Relaxed structures from a DFT study of an O vacancy near the interface of SiO2 on Si3N4

They can include metastable forms and reference structures, such as a clean host or a free molecule. Learned potentials proposed many of the starting structures, and made any amorphous part.

A periodic cell (H11N81O74Si97, charge +2), relaxed in r2SCAN:
263
Lattice="11.3 0 0 0 11.3 0 0.0291 0.0511 25.4063" pbc="T T T"
O 8.465 8.835 0.088
O 6.332 10.162 0.142
N 1.915 6.49 0.251
Si 6.913 8.66 0.303
Si 3.237 9.78 0.304
O 10.572 10.595 0.285
O 9.038 5.909 0.388
N 10.775 7.851 0.401
Si 9.645 2.248 0.62
O 5.005 5.901 0.673
O 11.124 2.917 0.792
N 4.207 8.383 0.771
N 1.714 9.275 0.86
Si 1.193 1.997 0.961
Si 6.172 4.795 1.036
N 3.805 11.177 1.086
N 8.337 3.114 1.252
Si 3.521 3.82 1.271
Si 5.535 10.937 1.285
Si 10.056 6.63 1.418
N 6.301 1.055 1.606
O 2.589 2.537 1.573
N 5.13 3.516 1.666
N 9.291 0.873 1.768
N 6.618 7.951 1.839
N 11.273 5.511 1.948
Si 1.594 6.136 1.913
Si 10.658 11.141 1.856
Si 7.813 1.613 2.052
N 0.716 0.894 2.157
N 2.772 4.959 2.282
N 7.129 5.293 2.391
Si 5.039 8.424 2.393
Si 1.333 9.196 2.563
Si 5.554 2.175 2.711
Si 8.076 3.911 2.772
N 11.011 9.777 2.819
N 5.22 10.064 2.787
N 9.179 7.11 2.892
Si 3.775 11.042 2.888
Si 7.418 6.92 2.961
N 1.523 7.539 3.028
H 10.288 9.082 2.973
N 7.114 2.572 3.382
Si 11.027 4.622 3.419
H 3.621 6.904 3.492
N 2.408 10.187 3.496
N 4.334 1.287 3.615
N 0.923 3.424 3.681
N 9.533 3.857 3.699
N 4.415 7.492 3.692
Si 0.742 1.694 3.79
Si 2.429 4.241 3.813
H 9.757 1.858 4.062
N 10.495 1.261 4.402
Si 9.684 6.712 4.538
N 11.193 5.996 4.603
N 6.842 7.368 4.58
N 2.452 5.667 4.692
Si 1.374 6.915 4.7
N 1.983 1.137 4.875
N 3.463 3.524 4.969
Si 3.544 1.863 5.104
N 8.459 5.541 5.092
Si 1.908 10.71 5.092
H 7.421 2.458 5.198
Si 5.259 7.203 5.168
Si 9.057 4.005 5.434
N 0.341 10.395 5.652
Si 10.296 0.299 5.754
N 8.081 2.7 5.944
Si 3.32 4.983 5.948
Si 7.806 6.824 5.925
N 9.287 7.759 5.851
N 4.879 5.66 6.019
N 1.872 7.686 6.194
N 3.085 10.133 6.229
N 8.931 10.669 6.257
H 10.908 4.95 6.352
H 5.56 10.672 6.408
N 10.207 4.272 6.627
N 5.078 8.269 6.558
N 4.179 1.529 6.684
Si 3.366 8.514 6.798
Si 9.305 9.073 6.892
Si 4.29 11.123 6.968
N 10.752 0.847 7.284
N 2.282 5.155 7.354
Si 5.8 5.258 7.438
N 7.017 6.538 7.399
Si 0.366 10.628 7.363
Si 7.479 2.477 7.54
N 6.073 3.531 7.645
Si 1.829 6.781 7.733
N 7.706 9.149 7.74
Si 7.99 10.886 7.737
N 6.804 0.857 7.916
Si 6.342 8.123 7.861
N 10.769 9.279 7.945
N 1.636 0.19 8.147
Si 4.686 2.54 8.095
Si 10.266 3.78 8.229
N 0.601 3.145 8.268
N 3.169 7.674 8.325
Si 0.536 1.482 8.399
N 8.937 2.702 8.494
Si 1.969 4.053 8.628
N 4.221 10.829 8.696
N 3.28 3.083 8.895
N 4.905 5.53 8.856
N 0.584 6.941 8.936
Si 5.67 0.354 9.242
N 8.885 11.153 9.183
Si 0.233 8.593 9.304
Si 2.597 10.95 9.439
Si 4.298 7.002 9.453
N 5.62 8.13 9.474
Si 9.399 1.457 9.588
N 10.222 4.844 9.573
H 5.282 4.969 9.613
N 5.107 1.844 9.719
N 1.689 9.532 9.883
N 11.084 1.264 9.961
H 9.366 4.821 10.107
N 1.714 4.824 10.164
Si 0.242 5.726 10.196
N 6.467 10.625 10.311
Si 3.576 2.283 10.427
N 2.415 0.981 10.678
Si 8.056 11.155 10.671
N 10.884 8.665 10.899
Si 5.861 9.117 10.857
N 8.42 1.562 10.977
H 8.77 7.024 11.049
N 3.87 6.483 11.062
Si 0.641 0.856 11.362
Si 2.922 5.012 11.361
Si 1.154 9.201 11.476
N 3.679 3.471 11.735
N 11.151 6.23 11.836
Si 9.949 7.515 11.774
N 4.459 9.153 11.941
O 7.025 8.712 11.958
N 8.688 10.742 12.244
Si 3.744 7.624 12.348
N 0.915 10.674 12.276
N 2.015 8.002 12.429
Si 9.055 1.161 12.489
N 10.754 1.593 12.587
O 2.222 5.402 12.793
Si 1.126 6.591 12.936
Si 7.419 9.925 13.009
O 5.609 4.71 13.095
N 6.063 11.049 13.06
Si 4.493 3.518 13.294
N 9.576 8.112 13.349
Si 4.579 10.237 13.33
H 10.146 8.932 13.546
O 3.219 11.1 13.555
O 8.015 1.632 13.681
O 5.355 2.215 13.656
N 4.61 7.045 13.844
Si 1.646 10.744 13.803
Si 6.486 1.134 13.969
Si 0.082 1.899 14.112
Si 5.941 5.949 14.066
O 7.401 6.708 14.08
O 1.158 3.097 14.159
O 0.781 6.846 14.519
O 0.883 0.584 14.634
Si 8.389 7.937 14.57
O 3.564 3.747 14.663
O 1.396 9.427 14.681
N 7.547 9.438 14.666
N 4.814 9.56 14.937
O 10.236 2.225 15.195
Si 4.428 7.955 15.304
Si 2.176 3.313 15.405
Si 1.431 8.017 15.447
O 6.383 0.537 15.502
O 6.055 5.202 15.559
Si 6.271 10.193 15.633
O 2.952 7.675 15.869
O 9.074 7.811 16.034
O 2.351 1.9 16.25
O 1.436 4.377 16.445
O 5.462 7.459 16.508
Si 10.21 1.998 16.779
O 10.373 5.784 16.888
Si 6.245 6.106 16.888
O 0.708 8.229 16.877
O 8.72 1.504 17.133
Si 1.618 0.875 17.315
O 11.316 0.938 17.26
Si 9.253 6.861 17.318
O 6.17 9.947 17.255
Si 0.131 4.675 17.405
O 1.941 10.565 17.408
O 7.733 6.234 17.492
O 10.524 3.351 17.578
O 4.572 2.624 17.951
O 5.456 5.178 18.039
Si 1.177 9.26 18.047
Si 5.739 3.64 18.152
Si 7.966 1.696 18.519
O 7.205 3.193 18.484
Si 5.807 10.72 18.623
O 6.759 0.707 18.72
O 2.192 1.521 18.717
O 9.665 7.575 18.732
O 11.097 9.767 18.733
O 4.339 0.106 18.774
O 0.566 5.135 18.881
Si 3.763 1.591 19
O 2.082 8.405 19.134
Si 9.993 8.937 19.578
O 8.995 1.539 19.721
O 8.579 9.691 19.796
O 6.028 9.813 19.949
O 4.043 2.371 20.391
Si 0.701 5.09 20.481
Si 2.3 7.665 20.567
O 1.969 4.096 20.715
O 3.633 6.723 20.795
O 1.094 6.619 20.916
Si 7.368 9.899 20.867
O 10.649 8.889 21.078
Si 8.873 1.068 21.275
O 10.663 4.557 21.265
Si 3.213 3.344 21.394
O 7.561 0.107 21.49
O 2.639 8.825 21.645
O 10.12 0.146 21.679
O 8.893 2.505 22.02
O 4.253 4.468 21.965
O 7.343 8.759 22.019
Si 4.385 6.064 22.054
O 5.889 6.561 22.086
Si 10.749 10.066 22.219
Si 10.055 3.571 22.441
O 2.668 2.425 22.585
O 0.963 10.511 22.61
O 11.293 2.643 22.898
Si 6.951 7.47 22.923
Si 2.088 9.437 23.019
O 8.218 6.548 23.303
Si 1.441 2.856 23.541
O 10.011 9.441 23.507
O 1.506 4.561 23.623
O 9.42 4.36 23.704
O 3.759 6.438 23.701
O 1.306 8.22 23.764
O 3.229 9.936 24.058
Si 8.408 5.384 24.445
N 6.18 7.836 24.399
Si 2.529 5.438 24.516
H 9.494 1.813 24.658
O 1.591 1.854 24.796
O 6.966 4.799 24.963
O 3.409 4.237 25.111
Si 4.79 7.218 25.129
Si 9.988 9.268 25.112
Si 1.121 8.013 25.354

A periodic cell (H11N81O74Si97, charge +2), relaxed in r2SCAN:
263
Lattice="11.3 0 0 0 11.3 0 0.0291 0.0511 25.4063" pbc="T T T"
O 6.293 10.101 0.085
Si 6.866 8.578 0.158
N 1.808 6.463 0.317
Si 3.217 9.708 0.266
O 10.506 10.564 0.309
O 8.99 5.892 0.366
N 10.726 7.856 0.411
Si 9.657 2.235 0.654
O 4.995 5.904 0.756
N 4.197 8.334 0.758
N 1.686 9.251 0.861
Si 1.162 2.007 1.047
O 11.092 2.944 0.951
Si 6.125 4.779 1.036
N 3.789 11.117 1.074
N 8.308 3.063 1.24
Si 5.524 10.88 1.234
Si 3.485 3.813 1.303
Si 10.025 6.603 1.376
N 6.274 1.004 1.59
O 2.563 2.526 1.681
N 5.097 3.489 1.697
N 9.285 0.854 1.83
N 6.638 7.933 1.781
Si 1.549 6.125 1.934
Si 10.638 11.1 1.857
Si 7.784 1.564 2.03
N 11.222 5.508 1.983
N 0.681 0.872 2.214
N 2.737 4.956 2.324
Si 5.034 8.367 2.313
N 7.11 5.252 2.405
Si 1.321 9.176 2.553
Si 5.529 2.133 2.693
Si 8.04 3.859 2.736
N 5.206 10.011 2.755
Si 7.41 6.892 2.889
N 9.158 7.07 2.903
H 10.287 9.032 2.909
N 10.997 9.755 2.85
Si 3.77 11.001 2.866
N 1.501 7.53 3.059
N 7.093 2.519 3.377
Si 10.989 4.617 3.422
H 3.674 6.813 3.424
N 2.398 10.168 3.499
N 4.325 1.239 3.621
N 0.881 3.429 3.739
N 9.479 3.873 3.696
N 4.437 7.434 3.653
Si 0.712 1.696 3.813
Si 2.395 4.233 3.83
H 9.691 1.592 3.884
N 10.467 1.312 4.461
Si 9.69 6.734 4.535
N 11.181 5.991 4.639
N 6.86 7.25 4.58
N 2.435 5.657 4.727
Si 1.367 6.913 4.699
N 1.959 1.136 4.895
N 3.44 3.506 4.983
Si 3.536 1.841 5.088
Si 5.246 7.133 5.133
Si 1.899 10.708 5.074
H 7.401 2.407 5.182
N 8.536 5.529 5.255
Si 9.05 3.914 5.397
N 0.337 10.393 5.666
Si 10.291 0.297 5.761
N 9.269 7.795 5.844
N 8.045 2.666 5.943
Si 3.305 4.958 5.956
N 4.87 5.637 6.032
Si 7.816 6.841 5.97
N 1.86 7.695 6.197
N 3.082 10.139 6.225
H 10.922 4.896 6.28
N 8.925 10.685 6.277
H 5.556 10.623 6.45
N 5.067 8.22 6.534
N 10.228 4.219 6.595
N 4.19 1.517 6.674
Si 3.348 8.522 6.771
Si 9.308 9.093 6.905
Si 4.284 11.12 6.979
N 10.757 0.86 7.283
N 2.272 5.166 7.366
N 7.007 6.546 7.425
Si 0.379 10.637 7.366
Si 7.454 2.476 7.541
Si 5.794 5.255 7.457
N 6.057 3.532 7.648
Si 1.821 6.796 7.729
N 7.704 9.157 7.749
Si 7.985 10.897 7.756
N 6.8 0.861 7.924
Si 6.346 8.127 7.888
N 10.765 9.3 7.956
Si 4.662 2.536 8.087
N 1.635 0.209 8.156
Si 10.223 3.813 8.247
N 0.555 3.175 8.267
N 3.175 7.695 8.312
Si 0.526 1.489 8.408
N 8.915 2.726 8.493
Si 1.958 4.077 8.639
N 4.214 10.837 8.704
N 3.244 3.071 8.872
N 4.891 5.541 8.86
N 0.587 6.96 8.932
N 8.887 11.186 9.193
Si 5.659 0.366 9.253
Si 0.24 8.612 9.311
Si 4.297 7.017 9.464
N 5.616 8.148 9.476
Si 2.599 10.973 9.452
Si 9.392 1.493 9.607
N 10.194 4.902 9.556
H 5.235 4.967 9.624
N 5.089 1.859 9.707
N 1.702 9.54 9.871
N 11.088 1.301 9.97
H 9.336 4.905 10.091
N 1.69 4.828 10.165
Si 0.237 5.757 10.206
N 6.479 10.641 10.291
Si 3.563 2.302 10.431
N 2.405 1.001 10.676
Si 8.054 11.185 10.698
N 10.901 8.692 10.897
Si 5.867 9.143 10.87
N 8.428 1.593 10.991
N 3.843 6.502 11.044
H 8.788 7.063 11.025
Si 0.639 0.882 11.406
Si 2.911 5.024 11.37
Si 1.173 9.217 11.486
N 3.663 3.486 11.709
N 11.156 6.266 11.832
Si 9.951 7.552 11.779
O 7.052 8.744 11.936
N 4.461 9.185 11.917
N 8.709 10.768 12.243
Si 3.761 7.649 12.343
N 0.946 10.69 12.28
N 2.027 8.013 12.402
Si 9.077 1.188 12.513
N 10.777 1.623 12.612
O 2.206 5.412 12.787
O 5.584 4.749 12.967
Si 1.137 6.62 12.954
Si 7.442 9.94 13.023
N 6.093 11.07 13.027
Si 4.515 3.536 13.275
N 9.587 8.158 13.33
Si 4.609 10.265 13.33
O 3.255 11.145 13.52
O 5.396 2.235 13.569
H 10.193 8.938 13.572
O 8.033 1.661 13.676
N 4.641 7.072 13.773
Si 1.695 10.768 13.824
Si 6.504 1.156 13.961
Si 5.978 5.958 13.974
O 7.435 6.737 13.953
Si 0.082 1.916 14.181
O 1.135 3.131 14.236
O 0.824 6.899 14.524
O 0.896 0.586 14.629
O 3.577 3.718 14.614
Si 8.4 7.936 14.554
O 1.513 9.433 14.677
N 7.564 9.446 14.664
N 4.848 9.572 14.909
O 10.206 2.172 15.237
Si 4.514 7.944 15.273
Si 2.221 3.324 15.449
O 6.099 5.163 15.394
O 6.398 0.547 15.47
Si 1.521 8.035 15.483
Si 6.291 10.21 15.656
O 3.045 7.651 15.853
O 9.145 7.786 15.972
O 2.324 1.906 16.278
O 5.657 7.442 16.336
O 1.609 4.473 16.458
O 10.55 5.819 16.845
Si 6.328 6 16.764
Si 10.195 2.078 16.855
O 0.799 8.25 16.896
O 8.649 1.927 17.245
Si 9.326 6.792 17.238
O 11.27 0.95 17.3
O 7.859 6.079 17.287
O 6.18 10 17.26
Si 1.589 0.917 17.409
Si 0.301 4.735 17.426
O 1.909 10.6 17.497
O 10.744 3.396 17.563
O 5.5 5.288 17.913
Si 1.19 9.263 18.122
O 4.558 2.979 18.49
O 4.36 0.258 18.623
Si 5.823 10.867 18.597
O 6.808 0.811 18.676
Si 7.886 1.973 18.667
O 9.645 7.502 18.669
O 11.06 9.709 18.742
O 2.189 1.6 18.754
O 0.678 5.162 18.926
O 7.126 3.384 18.986
Si 5.644 4.107 19.01
Si 3.769 1.692 19.108
O 2.069 8.399 19.208
Si 9.942 8.849 19.539
O 9.014 1.545 19.738
O 8.522 9.587 19.747
O 5.992 9.948 19.929
O 3.837 6.535 20.179
Si 0.785 4.977 20.528
Si 2.525 7.457 20.476
O 3.886 1.977 20.695
O 1.881 3.807 20.769
Si 7.337 9.861 20.835
Si 4.913 5.492 20.865
O 1.346 6.441 20.997
O 10.566 8.735 21.045
Si 8.959 0.994 21.257
O 10.684 4.529 21.288
Si 3.18 3.18 21.506
O 7.667 11.317 21.52
O 10.242 0.069 21.589
O 2.928 8.456 21.707
O 5.919 6.379 21.803
O 4.166 4.421 21.854
O 7.226 8.679 21.95
O 8.957 2.402 22.075
Si 10.833 9.958 22.101
O 1.116 10.249 22.328
Si 10.069 3.531 22.451
Si 6.815 7.326 22.766
O 2.721 2.464 22.859
Si 2.196 9.205 22.92
O 11.305 2.633 22.97
O 8.117 6.466 23.249
O 10.133 9.461 23.474
Si 1.417 2.906 23.66
O 9.387 4.314 23.715
O 1.428 4.591 23.735
O 1.287 8.143 23.766
O 3.67 6.497 23.948
O 3.217 9.834 24.035
N 6.106 7.726 24.309
Si 8.353 5.347 24.406
Si 2.526 5.477 24.542
H 9.591 1.765 24.703
O 1.496 1.851 24.901
O 6.935 4.747 24.99
Si 9.959 9.251 25.05
Si 4.701 7.124 25.062
O 3.342 4.217 25.168
Si 1.08 7.978 25.348
O 8.444 8.855 25.327

A periodic cell (H11N81O74Si97, charge +1, net moment 1 μB), relaxed in r2SCAN:
263
Lattice="11.3 0 0 0 11.3 0 0.0291 0.0511 25.4063" pbc="T T T"
O 8.461 8.82 0.1
O 6.332 10.154 0.149
N 1.917 6.487 0.265
Si 6.906 8.647 0.301
Si 3.233 9.772 0.304
O 10.558 10.583 0.297
O 9.039 5.889 0.399
N 10.775 7.842 0.414
Si 9.641 2.246 0.634
O 4.997 5.899 0.685
O 11.111 2.925 0.836
N 4.204 8.374 0.77
N 1.709 9.272 0.867
Si 1.179 1.999 0.983
Si 6.162 4.794 1.044
N 3.801 11.169 1.091
N 8.328 3.105 1.262
Si 3.514 3.814 1.279
Si 5.531 10.927 1.289
Si 10.053 6.62 1.422
N 6.295 1.046 1.616
O 2.58 2.533 1.592
N 5.123 3.51 1.676
N 9.285 0.867 1.783
N 6.613 7.945 1.843
Si 1.592 6.133 1.921
Si 10.65 11.133 1.863
N 11.271 5.509 1.96
Si 7.806 1.605 2.061
N 0.706 0.888 2.172
N 2.767 4.954 2.292
N 7.121 5.288 2.402
Si 5.031 8.413 2.388
Si 1.329 9.194 2.568
Si 5.548 2.169 2.717
Si 8.068 3.905 2.778
N 11.006 9.771 2.83
N 5.213 10.053 2.791
N 9.174 7.105 2.897
Si 3.771 11.034 2.891
Si 7.412 6.916 2.964
N 1.52 7.537 3.035
H 10.286 9.07 2.967
N 7.107 2.565 3.392
Si 11.02 4.622 3.428
H 3.623 6.887 3.495
N 2.401 10.185 3.504
N 4.329 1.28 3.622
N 0.915 3.424 3.695
N 9.524 3.859 3.707
N 4.41 7.485 3.693
Si 0.733 1.693 3.801
Si 2.422 4.238 3.82
H 9.748 1.861 4.07
N 10.487 1.268 4.415
Si 9.679 6.715 4.543
N 11.188 5.998 4.612
N 6.838 7.369 4.583
N 2.445 5.665 4.698
Si 1.37 6.915 4.704
N 1.977 1.139 4.882
N 3.46 3.524 4.973
Si 3.54 1.862 5.109
N 8.456 5.546 5.102
Si 1.903 10.713 5.098
H 7.416 2.462 5.205
Si 5.255 7.205 5.17
Si 9.051 4.009 5.44
N 0.335 10.403 5.659
Si 10.29 0.306 5.766
Si 7.801 6.832 5.93
N 9.281 7.768 5.853
N 8.075 2.705 5.951
Si 3.316 4.984 5.953
N 4.875 5.662 6.022
N 1.869 7.69 6.193
N 3.08 10.138 6.234
N 8.925 10.677 6.267
H 10.905 4.949 6.357
H 5.553 10.676 6.415
N 10.203 4.272 6.631
N 5.075 8.274 6.557
N 4.176 1.534 6.688
Si 3.363 8.518 6.799
Si 9.301 9.081 6.897
Si 4.284 11.129 6.976
N 10.747 0.854 7.294
N 2.277 5.158 7.356
Si 5.796 5.264 7.443
N 7.012 6.545 7.402
Si 0.364 10.637 7.371
Si 7.474 2.481 7.548
N 6.068 3.537 7.648
Si 1.826 6.786 7.734
N 7.703 9.155 7.746
Si 7.987 10.894 7.751
N 6.799 0.864 7.918
Si 6.337 8.13 7.867
N 10.766 9.286 7.946
Si 4.68 2.547 8.101
N 1.632 0.2 8.153
Si 10.26 3.784 8.235
N 0.595 3.151 8.272
N 3.166 7.678 8.322
Si 0.53 1.488 8.413
N 8.931 2.707 8.502
Si 1.963 4.059 8.634
N 4.216 10.839 8.701
N 3.273 3.089 8.896
N 4.902 5.538 8.858
N 0.579 6.947 8.931
Si 5.665 0.364 9.246
N 8.879 11.164 9.196
Si 0.235 8.601 9.304
Si 2.592 10.961 9.448
Si 4.292 7.01 9.457
N 5.613 8.141 9.474
Si 9.393 1.467 9.605
N 10.216 4.855 9.571
H 5.27 4.975 9.617
N 5.102 1.855 9.721
N 1.691 9.538 9.88
N 11.079 1.274 9.974
H 9.365 4.827 10.114
N 1.708 4.832 10.164
Si 0.238 5.735 10.197
N 6.462 10.637 10.308
Si 3.57 2.293 10.437
N 2.409 0.991 10.681
Si 8.048 11.168 10.687
N 10.884 8.678 10.891
Si 5.851 9.132 10.861
N 8.416 1.574 10.992
H 8.768 7.046 11.039
N 3.857 6.493 11.056
Si 0.629 0.868 11.384
Si 2.917 5.018 11.366
Si 1.153 9.21 11.476
N 3.67 3.477 11.736
N 11.143 6.243 11.828
Si 9.946 7.534 11.769
O 7.021 8.732 11.95
N 4.447 9.17 11.929
Si 3.741 7.636 12.346
N 0.911 10.681 12.277
N 8.68 10.752 12.253
N 2.009 8.009 12.422
Si 9.048 1.17 12.511
N 10.748 1.604 12.607
O 2.208 5.409 12.79
Si 1.117 6.6 12.935
O 5.597 4.729 13.041
Si 7.41 9.933 13.022
N 6.056 11.058 13.062
Si 4.5 3.533 13.302
N 9.588 8.145 13.333
Si 4.576 10.238 13.339
H 10.167 8.955 13.539
O 5.362 2.226 13.649
O 3.212 11.096 13.557
O 8.009 1.631 13.7
N 4.612 7.058 13.809
Si 1.64 10.745 13.812
Si 6.477 1.136 13.996
Si 5.967 5.978 14.001
O 7.428 6.738 13.955
Si 0.077 1.907 14.143
O 1.156 3.102 14.179
O 0.757 6.852 14.51
Si 8.397 7.934 14.547
O 0.876 0.582 14.634
O 3.561 3.749 14.658
O 1.375 9.422 14.675
N 7.542 9.43 14.669
N 4.809 9.543 14.929
O 10.235 2.216 15.229
Si 4.431 7.93 15.3
Si 2.182 3.315 15.428
Si 1.42 8.013 15.445
O 6.371 0.511 15.511
O 6.11 5.259 15.461
Si 6.258 10.168 15.65
O 2.941 7.656 15.832
O 9.106 7.779 15.993
O 2.323 1.9 16.264
O 1.456 4.402 16.448
O 5.443 7.425 16.496
Si 10.209 1.988 16.822
O 10.379 5.764 16.899
Si 6.221 6.045 16.877
O 0.714 8.219 16.881
O 8.718 1.543 17.182
O 11.316 0.911 17.273
Si 9.242 6.84 17.299
O 6.132 9.897 17.256
Si 1.621 0.868 17.35
Si 0.153 4.675 17.42
O 1.944 10.547 17.406
O 7.726 6.249 17.455
O 10.589 3.333 17.609
Si 5.854 3.473 17.702
O 5.487 5.063 17.942
O 4.526 2.605 18.014
Si 1.182 9.25 18.052
Si 7.944 1.711 18.579
Si 5.811 10.68 18.638
O 6.862 0.566 18.728
O 2.201 1.472 18.75
O 7.129 3.111 18.683
O 9.669 7.567 18.71
O 11.105 9.752 18.745
O 4.362 0.08 18.812
O 0.589 5.144 18.897
Si 3.791 1.585 19.023
O 2.077 8.382 19.142
Si 9.996 8.914 19.574
O 9.03 1.491 19.743
O 8.586 9.657 19.818
O 6.024 9.746 19.959
O 3.998 2.252 20.484
Si 0.71 5.065 20.495
Si 2.305 7.64 20.569
O 1.955 4.054 20.752
O 3.644 6.707 20.796
O 1.109 6.591 20.947
Si 7.362 9.873 20.866
O 10.657 8.863 21.08
Si 8.866 1.039 21.283
O 10.658 4.541 21.273
Si 3.211 3.293 21.413
O 7.557 0.073 21.509
O 10.11 0.122 21.724
O 2.645 8.8 21.652
O 8.882 2.475 22.045
O 4.23 4.44 21.997
Si 4.393 6.027 22.038
O 7.344 8.74 22.035
O 5.893 6.527 22.107
Si 10.747 10.038 22.22
Si 10.039 3.551 22.438
O 0.961 10.487 22.618
O 2.664 2.429 22.652
O 11.278 2.634 22.918
Si 6.949 7.453 22.925
Si 2.091 9.419 23.016
O 8.219 6.541 23.324
O 10.022 9.404 23.516
Si 1.42 2.857 23.564
O 9.408 4.341 23.711
O 1.473 4.562 23.664
O 3.759 6.429 23.718
O 1.313 8.203 23.774
O 3.226 9.925 24.063
N 6.174 7.822 24.404
Si 2.525 5.434 24.522
Si 8.405 5.369 24.451
H 9.508 1.807 24.674
O 1.555 1.849 24.823
O 6.961 4.792 24.978
O 3.403 4.231 25.122
Si 4.776 7.203 25.119
Si 9.983 9.253 25.116
Si 1.12 8.005 25.36
